Relaxed structures from a DFT study of ZrCp(NMe2)3 adsorbed on Si(111), with one CH3 on each top Si atom

They can include metastable forms and reference structures, such as a clean host or a free molecule. Learned potentials proposed many of the starting structures, and made any amorphous part.

A slab (C20H59N3Si54Zr), relaxed in r2SCAN+rVV10 with the first 27 atoms held:
137
Lattice="11.531 0 0 -5.7655 9.9862 0 0 0 35" pbc="T T F"
H 1.919 1.111 5
H 5.762 1.111 5
H 9.606 1.111 5
H -0.003 4.44 5
H 3.841 4.44 5
H 7.684 4.44 5
H -1.925 7.769 5
H 1.919 7.769 5
H 5.762 7.769 5
Si 1.922 1.11 6.495
Si 5.766 1.11 6.495
Si 9.609 1.11 6.495
Si 0 4.438 6.495
Si 3.844 4.438 6.495
Si 7.687 4.438 6.495
Si -1.922 7.767 6.495
Si 1.922 7.767 6.495
Si 5.766 7.767 6.495
Si 0 0 7.28
Si 3.844 0 7.28
Si 7.687 0 7.28
Si -1.922 3.329 7.28
Si 1.922 3.329 7.28
Si 5.766 3.329 7.28
Si -3.844 6.657 7.28
Si 0 6.657 7.28
Si 3.844 6.657 7.28
Si 0 -0.001 9.63
Si 7.689 -0.001 9.629
Si -1.92 3.328 9.628
Si 1.922 3.329 9.629
Si 5.767 3.328 9.629
Si -3.843 6.659 9.628
Si 0.002 6.657 9.628
Si 3.845 6.658 9.629
Si -1.922 9.984 9.629
Si 0.001 2.218 10.416
Si 3.844 2.217 10.41
Si 7.69 2.218 10.412
Si -1.92 5.548 10.411
Si 1.923 5.548 10.415
Si 5.768 5.548 10.412
Si -3.844 8.877 10.417
Si 0.002 8.876 10.414
Si 3.845 8.876 10.419
Si 0 2.217 12.767
Si 3.842 2.215 12.757
Si 7.688 2.216 12.761
Si -1.919 5.546 12.759
Si 1.924 5.546 12.765
Si 5.769 5.548 12.761
Si -3.844 8.878 12.769
Si 0.002 8.874 12.764
Si 3.845 8.874 12.772
Si 5.764 1.109 13.547
Si 3.849 4.433 13.544
Si 7.692 4.436 13.548
Si -1.921 7.764 13.548
Si 1.924 1.112 13.563
Si 9.61 1.109 13.56
Si 0.001 4.436 13.552
Si 1.923 7.764 13.562
Si 5.768 7.764 13.561
C 5.785 1.131 15.45
C 3.857 4.421 15.447
C 1.939 1.112 15.469
C 9.617 1.113 15.468
C 0.007 4.442 15.457
C 7.697 4.436 15.453
C -1.912 7.774 15.453
C 1.92 7.763 15.47
C 5.77 7.756 15.469
H 2.553 0.293 15.847
H 6.434 0.344 15.838
H 6.166 2.087 15.812
H 0.634 3.637 15.846
H 4.492 3.622 15.835
H 8.315 3.626 15.843
H 2.854 4.266 15.844
H 6.685 4.302 15.84
H 0.399 5.385 15.84
H 4.227 5.371 15.839
H -1.503 8.716 15.824
H 10.223 0.293 15.857
H 0.931 0.987 15.87
H 4.791 0.988 15.88
H 8.605 1.001 15.863
H 2.347 2.043 15.869
H 10.028 2.047 15.856
H -0.999 4.31 15.859
H 8.086 5.375 15.85
H 2.519 6.938 15.862
H 6.377 6.935 15.855
H -1.302 6.962 15.854
H 4.757 7.639 15.859
H -2.921 7.666 15.854
H 0.906 7.654 15.859
H 2.331 8.695 15.863
H 6.177 8.689 15.864
H 1.84 5.024 17.752
H -0.165 9.227 17.774
H 5.556 4.814 17.882
H -2.542 9.348 17.868
H 6.97 2.542 17.982
H 0.784 2.861 18.36
H 3.414 5.444 18.437
H 6.603 0.324 18.75
C 2.455 4.978 18.663
C -0.093 9.742 18.743
C 6.599 3.095 18.832
C 5.851 4.29 18.779
C -2.461 9.826 18.855
H 2.421 0.471 18.979
N 4.531 0.61 18.978
N 2.62 3.618 19.127
C 1.309 3.016 19.316
H 1.942 5.598 19.416
H -0.015 8.954 19.51
H -2.517 9.025 19.61
H 1.383 2.053 19.826
Zr 4.265 2.509 19.775
H 0.667 3.659 19.937
C 5.545 4.675 20.108
C 6.757 2.738 20.192
H 4.969 5.54 20.402
H 7.27 1.864 20.567
C 6.11 3.718 20.982
N 3.535 1.911 21.615
H 4.44 0.021 21.652
H 2.56 3.739 21.95
H 6.048 3.725 22.059
C 3.954 0.725 22.33
C 2.876 2.848 22.499
H 3.096 0.215 22.793
H 1.979 2.402 22.956
H 4.661 0.959 23.142
H 3.529 3.172 23.326

A slab (C20H59N3Si54Zr), relaxed in r2SCAN+rVV10 with the first 27 atoms held:
137
Lattice="11.531 0 0 -5.7655 9.9862 0 0 0 35" pbc="T T F"
H 1.919 1.111 5
H 5.762 1.111 5
H 9.606 1.111 5
H -0.003 4.44 5
H 3.841 4.44 5
H 7.684 4.44 5
H -1.925 7.769 5
H 1.919 7.769 5
H 5.762 7.769 5
Si 1.922 1.11 6.495
Si 5.766 1.11 6.495
Si 9.609 1.11 6.495
Si 0 4.438 6.495
Si 3.844 4.438 6.495
Si 7.687 4.438 6.495
Si -1.922 7.767 6.495
Si 1.922 7.767 6.495
Si 5.766 7.767 6.495
Si 0 0 7.28
Si 3.844 0 7.28
Si 7.687 0 7.28
Si -1.922 3.329 7.28
Si 1.922 3.329 7.28
Si 5.766 3.329 7.28
Si -3.844 6.657 7.28
Si 0 6.657 7.28
Si 3.844 6.657 7.28
Si 3.843 0 9.628
Si 7.688 0 9.629
Si 11.53 0 9.628
Si -1.923 3.329 9.629
Si 1.922 3.329 9.629
Si 5.767 3.33 9.629
Si -3.844 6.656 9.628
Si 0 6.658 9.629
Si 3.844 6.657 9.629
Si -0.001 2.219 10.413
Si 3.846 2.22 10.411
Si 7.688 2.219 10.416
Si -1.921 5.547 10.415
Si 1.922 5.547 10.413
Si 5.766 5.548 10.417
Si -3.844 8.875 10.409
Si 0 8.877 10.413
Si 3.844 8.876 10.415
Si -0.003 2.219 12.763
Si 3.847 2.219 12.759
Si 7.689 2.217 12.766
Si -1.921 5.548 12.765
Si 1.921 5.547 12.762
Si 5.767 5.548 12.768
Si -3.844 8.874 12.756
Si 0.001 8.878 12.763
Si 3.846 8.872 12.766
Si 1.923 1.109 13.535
Si 5.767 1.109 13.558
Si 9.61 1.103 13.556
Si 0.001 4.438 13.556
Si 3.843 4.436 13.552
Si 7.69 4.437 13.556
Si -1.921 7.768 13.55
Si 1.921 7.766 13.554
Si 5.77 7.768 13.562
C 1.946 1.086 15.438
C 5.771 1.106 15.465
C 9.605 1.112 15.461
C 0.007 4.435 15.463
C 3.843 4.441 15.457
C 7.688 4.44 15.462
C -1.937 7.768 15.457
C 1.916 7.757 15.46
C 5.769 7.777 15.468
H 2.59 0.279 15.787
H 0.948 0.921 15.848
H 8.594 0.967 15.847
H 2.326 2.026 15.844
H 9.972 2.067 15.84
H 0.622 3.619 15.848
H 6.677 4.299 15.848
H 4.236 5.385 15.838
H 2.498 6.917 15.84
H -2.96 7.688 15.829
H 6.373 0.283 15.853
H 10.239 0.324 15.872
H 4.759 0.997 15.86
H 6.184 2.038 15.857
H 4.464 3.636 15.854
H 8.313 3.638 15.86
H -1.002 4.307 15.858
H 2.833 4.314 15.853
H 0.407 5.371 15.856
H 8.066 5.388 15.853
H -1.366 6.927 15.857
H 6.364 6.955 15.87
H 0.901 7.665 15.85
H 4.754 7.674 15.856
H -1.504 8.686 15.86
H 2.351 8.675 15.862
H 6.179 8.709 15.863
H -0.152 2.099 17.695
H 5.723 5.441 17.748
H 3.77 6.872 17.758
H -2.943 9.87 17.943
H -3.02 7.209 18.189
H 1.396 1.616 18.394
H 9.295 1.018 18.478
C 0.346 1.786 18.625
C 5.898 5.727 18.796
C 4.004 7.156 18.794
H 3.632 8.175 18.938
C -2.984 9.322 18.873
H 6.964 5.633 18.999
C -3.024 7.919 19.003
N 5.426 7.064 19.066
N -0.274 0.606 19.187
H 0.28 2.642 19.317
C 9.846 0.875 19.42
H 5.37 4.984 19.416
H 3.419 6.495 19.453
Zr 6.237 8.775 19.898
H 9.372 0.062 19.974
H 9.713 1.791 20.016
C -3.026 9.885 20.172
H 2.742 0.953 20.408
C -3.095 7.608 20.381
H -3.156 6.619 20.81
C -3.089 8.825 21.106
H 4.761 6.657 21.708
N 5.251 8.691 21.713
H -0.141 0.74 22.072
H -3.138 8.924 22.18
C 4.779 7.506 22.393
C 5.271 9.835 22.599
H 3.76 7.651 22.786
H 10.031 0.072 22.988
H 5.416 7.239 23.252
H 5.925 9.675 23.471

A slab (C20H59N3Si54Zr), relaxed in r2SCAN+rVV10 with the first 27 atoms held:
137
Lattice="11.531 0 0 -5.7655 9.9862 0 0 0 35" pbc="T T F"
H 1.919 1.111 5
H 5.762 1.111 5
H 9.606 1.111 5
H -0.003 4.44 5
H 3.841 4.44 5
H 7.684 4.44 5
H -1.925 7.769 5
H 1.919 7.769 5
H 5.762 7.769 5
Si 1.922 1.11 6.495
Si 5.766 1.11 6.495
Si 9.609 1.11 6.495
Si 0 4.438 6.495
Si 3.844 4.438 6.495
Si 7.687 4.438 6.495
Si -1.922 7.767 6.495
Si 1.922 7.767 6.495
Si 5.766 7.767 6.495
Si 0 0 7.28
Si 3.844 0 7.28
Si 7.687 0 7.28
Si -1.922 3.329 7.28
Si 1.922 3.329 7.28
Si 5.766 3.329 7.28
Si -3.844 6.657 7.28
Si 0 6.657 7.28
Si 3.844 6.657 7.28
Si 0.001 0 9.629
Si 3.845 0 9.629
Si 7.687 -0.001 9.629
Si -1.921 3.328 9.629
Si 1.923 3.33 9.629
Si 5.766 3.328 9.628
Si -3.842 6.657 9.628
Si 0.002 6.658 9.629
Si 3.844 6.657 9.628
Si 0.002 2.219 10.414
Si 3.845 2.22 10.414
Si 7.688 2.218 10.414
Si -1.919 5.548 10.413
Si 1.924 5.548 10.417
Si 5.766 5.548 10.411
Si -3.842 8.876 10.413
Si 0.001 8.876 10.417
Si 3.845 8.876 10.412
Si 0.004 2.218 12.763
Si 3.845 2.22 12.764
Si 7.688 2.214 12.764
Si -1.918 5.546 12.762
Si 1.926 5.547 12.769
Si 5.766 5.547 12.759
Si -3.84 8.874 12.763
Si 0 8.875 12.769
Si 3.845 8.875 12.761
Si 7.689 4.436 13.541
Si 5.769 7.766 13.549
Si 1.925 1.106 13.553
Si 5.764 1.109 13.556
Si 9.614 1.107 13.552
Si 0.003 4.436 13.556
Si 3.85 4.437 13.561
Si -1.92 7.763 13.56
Si 1.925 7.767 13.557
C 7.705 4.447 15.445
C 1.933 1.11 15.458
C 5.755 1.117 15.462
C 9.614 1.1 15.457
C 0.007 4.435 15.462
C 3.855 4.443 15.466
C -1.921 7.763 15.467
C 1.933 7.768 15.464
C 5.762 7.761 15.455
H 10.239 0.294 15.846
H 4.744 0.976 15.848
H 8.603 0.956 15.841
H 2.369 2.037 15.836
H 8.324 3.636 15.833
H 8.116 5.389 15.812
H 6.354 6.931 15.847
H 2.556 6.959 15.848
H 4.743 7.655 15.832
H 2.522 0.28 15.852
H 6.382 0.317 15.86
H 0.921 1.026 15.859
H 9.993 2.042 15.857
H 6.13 2.065 15.854
H 0.627 3.625 15.851
H 4.457 3.627 15.871
H -1.001 4.307 15.859
H 2.841 4.33 15.853
H 6.701 4.327 15.859
H 0.404 5.375 15.851
H 4.257 5.378 15.86
H -1.319 6.939 15.858
H 0.925 7.634 15.862
H -2.933 7.655 15.861
H -1.507 8.694 15.858
H 2.325 8.709 15.854
H 6.176 8.687 15.858
H 7.63 2.007 17.674
H 2.239 3.167 17.8
H 2.052 5.567 17.759
H 7.365 5.672 17.964
H 5.065 7.015 18.18
H 8.057 3.562 18.394
H 5.621 0.799 18.477
C 7.642 2.58 18.613
C 2.611 3.226 18.833
C 2.404 5.588 18.802
C 6.871 5.933 18.888
H 3.278 2.372 18.983
H 2.896 6.546 18.971
C 5.657 6.642 19.003
N 3.288 4.484 19.085
N 6.319 2.676 19.19
H 8.338 2.057 19.289
C 5.802 1.336 19.421
H 1.505 5.555 19.437
H 1.744 3.089 19.5
Zr 5.176 4.269 19.908
H 6.516 0.733 20.005
H 4.868 1.361 19.986
C 7.315 5.607 20.193
H 8.209 5.054 20.441
C 5.344 6.755 20.377
H 4.469 7.23 20.796
C 6.373 6.121 21.115
N 4.603 3.479 21.73
H 2.625 4.165 21.761
H 6.526 2.702 22.059
H 6.422 6.034 22.19
C 3.366 3.729 22.434
C 5.594 2.886 22.602
H 2.947 2.798 22.848
H 5.249 1.921 23.004
H 3.504 4.419 23.282
H 5.827 3.529 23.466

A slab (C20H59N3Si54Zr), relaxed in r2SCAN+rVV10 with the first 27 atoms held:
137
Lattice="11.531 0 0 -5.7655 9.9862 0 0 0 35" pbc="T T F"
H 1.919 1.111 5
H 5.762 1.111 5
H 9.606 1.111 5
H -0.003 4.44 5
H 3.841 4.44 5
H 7.684 4.44 5
H -1.925 7.769 5
H 1.919 7.769 5
H 5.762 7.769 5
Si 1.922 1.11 6.495
Si 5.766 1.11 6.495
Si 9.609 1.11 6.495
Si 0 4.438 6.495
Si 3.844 4.438 6.495
Si 7.687 4.438 6.495
Si -1.922 7.767 6.495
Si 1.922 7.767 6.495
Si 5.766 7.767 6.495
Si 0 0 7.28
Si 3.844 0 7.28
Si 7.687 0 7.28
Si -1.922 3.329 7.28
Si 1.922 3.329 7.28
Si 5.766 3.329 7.28
Si -3.844 6.657 7.28
Si 0 6.657 7.28
Si 3.844 6.657 7.28
Si 0 0 9.629
Si 3.844 0 9.629
Si 7.687 0.001 9.629
Si -1.923 3.329 9.629
Si 1.921 3.329 9.629
Si 5.767 3.328 9.629
Si -3.843 6.657 9.628
Si 0 6.658 9.629
Si 3.843 6.658 9.629
Si -0.001 2.22 10.413
Si 3.845 2.219 10.411
Si 7.689 2.219 10.418
Si -1.921 5.548 10.416
Si 1.922 5.547 10.416
Si 5.765 5.547 10.412
Si -3.843 8.875 10.412
Si 0.001 8.876 10.416
Si 3.843 8.877 10.414
Si -0.002 2.219 12.763
Si 3.844 2.218 12.76
Si 7.691 2.218 12.769
Si -1.92 5.548 12.766
Si 1.921 5.545 12.768
Si 5.765 5.545 12.761
Si -3.842 8.873 12.76
Si 0.001 8.875 12.768
Si 3.843 8.876 12.763
Si 1.921 1.107 13.542
Si 5.766 7.764 13.546
Si 5.766 1.109 13.554
Si 9.613 1.107 13.563
Si -0.001 4.435 13.561
Si 3.845 4.435 13.555
Si 7.688 4.439 13.553
Si -1.921 7.767 13.56
Si 1.924 7.764 13.558
C 1.931 1.111 15.446
C 5.767 1.108 15.46
C 9.617 1.106 15.469
C 0 4.43 15.468
C 3.846 4.435 15.461
C 7.697 4.446 15.457
C -1.92 7.772 15.467
C 1.933 7.766 15.466
C 5.754 7.774 15.45
H 2.532 0.284 15.83
H 6.369 0.282 15.844
H 2.356 2.04 15.829
H 8.338 3.65 15.839
H 2.83 4.333 15.847
H 8.073 5.394 15.846
H 4.739 7.633 15.825
H 2.36 8.695 15.85
H 6.124 8.727 15.834
H 10.223 0.29 15.866
H 0.921 1.017 15.851
H 4.756 0.999 15.857
H 8.605 0.986 15.858
H 6.185 2.037 15.854
H 10.018 2.04 15.87
H 0.584 3.594 15.857
H 4.439 3.607 15.855
H -1.014 4.337 15.862
H 6.694 4.292 15.859
H 0.429 5.354 15.862
H 4.263 5.364 15.854
H -1.318 6.95 15.86
H 2.527 6.937 15.855
H 6.378 6.98 15.863
H -2.933 7.664 15.861
H 0.922 7.671 15.865
H -1.506 8.705 15.854
H 7.983 2.394 17.731
H 7.633 0.016 17.811
H 1.872 3.398 17.79
H -4.386 9.669 17.906
H 4.783 8.44 18.153
H 2.199 1.772 18.4
H -0.071 4.65 18.629
C 1.847 2.761 18.688
C 8.357 2.369 18.765
C -4.873 9.417 18.837
C 7.98 0.028 18.855
H 9.089 3.176 18.86
C 5.413 8.765 18.967
N 8.94 1.079 19.085
H 2.635 9.034 19.081
N 0.52 2.709 19.259
H 7.509 2.608 19.425
H 2.574 3.194 19.395
H 7.082 0.16 19.48
C 0.072 4.063 19.55
Zr 10.829 1.155 19.926
H -0.869 4.06 20.104
C -4.385 9.695 20.137
H 0.81 4.6 20.166
C 5.127 8.641 20.347
H 2.305 0.217 20.373
H 4.24 8.199 20.778
C 6.202 9.211 21.071
H 8.251 1.413 21.746
N 10.282 1.912 21.769
H 0.731 2.505 22.148
H -5.251 9.275 22.146
C 9.014 1.76 22.445
C -0.224 2.392 22.671
H 8.675 2.714 22.877
H -0.488 3.374 23.092
H 9.071 1.037 23.275
H -0.063 1.71 23.522
